Relaxed structures: P6/mmm YGa2(11-20) on P-3m1 Ge2As2Te5(0001)

1 cell of YGa2(11-20) on 2 of Ge2As2Te5(0001), with [0001] along [11-20]; the film is strained by +0.0% and −1.3% in the plane and +0.5% along its normal. The learned potential PET-MAD placed the film on the substrate, for up to three pairs of terminations. DFT then relaxed up to 6 Å on each side of the interface, with the rest of the substrate held and the rest of the film rigid, and the same atoms of each slab alone.

The interface (8 As, 12 Ga, 8 Ge, 20 Te and 6 Y atoms), relaxed in r2SCAN+rVV10:
54
Lattice="4.111 0 0 0 7.1205 0 0 0 57.6" pbc="T T F"
Te 2.057 1.187 6.972
Te 0.001 4.747 6.972
As 0.001 0.002 8.536
As 2.056 3.562 8.536
Te 0.004 2.375 10.362
Te 2.06 5.935 10.362
Ge 2.056 1.187 12.06
Ge 0 4.747 12.06
Te 0 0 13.834
Te 2.056 3.56 13.834
Ge 0 2.373 15.607
Ge 2.056 5.934 15.607
Te 2.056 1.187 17.309
Te 0 4.747 17.309
As 0 0 19.175
As 2.056 3.56 19.175
Te 0 2.373 20.709
Te 2.056 5.934 20.709
Te 2.056 1.187 23.844
Te 0 4.747 23.844
As 0 0 25.378
As 2.056 3.56 25.378
Te 0 2.373 27.244
Te 2.056 5.934 27.244
Ge 2.056 1.187 28.946
Ge 0 4.747 28.946
Te 0 0 30.719
Te 2.056 3.56 30.719
Ge 0 2.373 32.493
Ge 2.056 5.934 32.493
Te 4.107 4.795 34.188
Te 2.043 1.203 34.269
As 4.067 6.963 35.834
As 1.991 3.354 36.052
Te 1.985 5.804 37.746
Te 4.07 2.422 37.763
Ga 1.961 2.267 39.894
Y 3.918 4.576 39.99
Ga 1.69 7.027 40.075
Ga 1.723 3.326 42.064
Ga 1.919 5.713 42.087
Y 3.859 0.981 42.152
Ga 1.861 2.19 44.183
Y 3.873 4.54 44.209
Ga 1.758 6.905 44.175
Y 3.867 0.988 46.303
Ga 1.809 3.351 46.283
Ga 1.815 5.751 46.284
Ga 1.812 2.22 48.425
Y 3.868 4.549 48.408
Ga 1.8 6.882 48.428
Y 3.867 0.988 50.397
Ga 1.805 3.289 50.699
Ga 1.813 5.802 50.696

The strained slab of P6/mmm YGa2(11-20) alone (12 Ga and 6 Y atoms), relaxed in r2SCAN+rVV10:
18
Lattice="4.111 0 0 0 7.1205 0 0 0 24" pbc="T T F"
Ga 1.765 2.241 6.577
Ga 1.763 6.875 6.578
Y 3.82 4.558 6.84
Ga 1.759 3.336 8.828
Ga 1.768 5.78 8.828
Y 3.82 0.998 8.867
Y 3.82 4.559 10.938
Ga 1.768 2.199 10.96
Ga 1.763 6.919 10.959
Y 3.821 0.997 13.072
Ga 1.763 3.36 13.053
Ga 1.768 5.76 13.053
Ga 1.766 2.229 15.195
Y 3.822 4.558 15.178
Ga 1.754 6.891 15.197
Y 3.821 0.997 17.166
Ga 1.759 3.298 17.468
Ga 1.767 5.811 17.465
